Relaxed surfaces of ScWC2 (R-3m)

Miller indices refer to the conventional cell with roughly a = 3.2 Å, c = 15.3 Å. A slab's termination, or an adsorbate's site, needn't be the most stable one. Unless it was free, the lattice is the bulk crystal's, which may come from another functional.

A (10-14) slab (8 C, 4 Sc and 4 W atoms), relaxed in r2SCAN:
16
Lattice="3.1215 0 0 0 6.3765 0 0 0 21.7006" pbc="T T F"
C 0 3.535 7.436
C 0 0.092 7.499
Sc 1.561 1.777 7.468
W 1.561 4.974 7.706
C 1.561 1.668 9.72
C 1.561 4.988 9.658
W 0 0.218 9.8
Sc 0 3.272 9.773
W 1.561 1.575 11.901
Sc 1.561 4.897 11.928
C 0 0.125 11.981
C 0 3.181 12.043
W 0 3.195 13.994
Sc 0 0.015 14.233
C 1.561 1.7 14.202
C 1.561 4.634 14.265

A (10-14) slab with H added as an adsorbate (16 C, 1 H, 8 Sc and 8 W atoms), relaxed in r2SCAN with the first 16 atoms held:
33
Lattice="6.2431 0 0 0 6.3765 0 0 0 21.7006" pbc="T T F"
C 0 0.092 6.249
C 3.122 0.092 6.249
Sc 1.561 1.777 6.218
Sc 4.682 1.777 6.218
C 0 3.535 6.186
C 3.122 3.535 6.186
W 1.561 4.974 6.456
W 4.682 4.974 6.456
C 1.561 4.988 8.408
C 4.682 4.988 8.408
W 0 0.218 8.55
W 3.122 0.218 8.55
C 1.561 1.668 8.47
C 4.682 1.668 8.47
Sc 0 3.272 8.523
Sc 3.122 3.272 8.523
W 1.561 1.578 10.627
C 0 0.118 10.716
C 3.122 0.118 10.716
W 4.682 1.594 10.653
Sc 1.561 4.905 10.694
Sc 4.682 4.909 10.665
C 0.005 3.19 10.782
C 3.117 3.191 10.782
W 3.168 3.132 12.718
W 6.197 3.132 12.718
Sc 3.132 0.024 12.948
Sc 6.233 0.024 12.948
C 1.561 1.702 12.982
C 4.682 1.688 12.961
C 4.683 4.608 13.023
C 1.561 4.655 13.097
H 1.56 4.966 14.173

A (10-14) slab with H added as an adsorbate (16 C, 1 H, 8 Sc and 8 W atoms), relaxed in r2SCAN with the first 16 atoms held:
33
Lattice="6.2431 0 0 0 6.3765 0 0 0 21.7006" pbc="T T F"
C 0 0.092 6.249
C 3.122 0.092 6.249
Sc 1.561 1.777 6.218
Sc 4.682 1.777 6.218
C 0 3.535 6.186
C 3.122 3.535 6.186
W 1.561 4.974 6.456
W 4.682 4.974 6.456
C 1.561 4.988 8.408
C 4.682 4.988 8.408
W 0 0.218 8.55
W 3.122 0.218 8.55
C 1.561 1.668 8.47
C 4.682 1.668 8.47
Sc 0 3.272 8.523
Sc 3.122 3.272 8.523
W 4.682 1.593 10.639
Sc 4.682 4.908 10.65
C -0.001 0.126 10.712
C 3.121 0.126 10.713
W 1.56 1.569 10.662
Sc 1.56 4.902 10.665
C 3.124 3.192 10.79
C 6.24 3.193 10.79
W 3.153 3.232 12.733
W 6.212 3.235 12.732
Sc 3.148 0 12.94
Sc 6.214 0.001 12.94
C 1.56 1.747 13.013
C 4.681 1.73 12.975
C 1.559 4.655 13.011
C 4.681 4.667 12.997
H 1.559 1.102 13.939
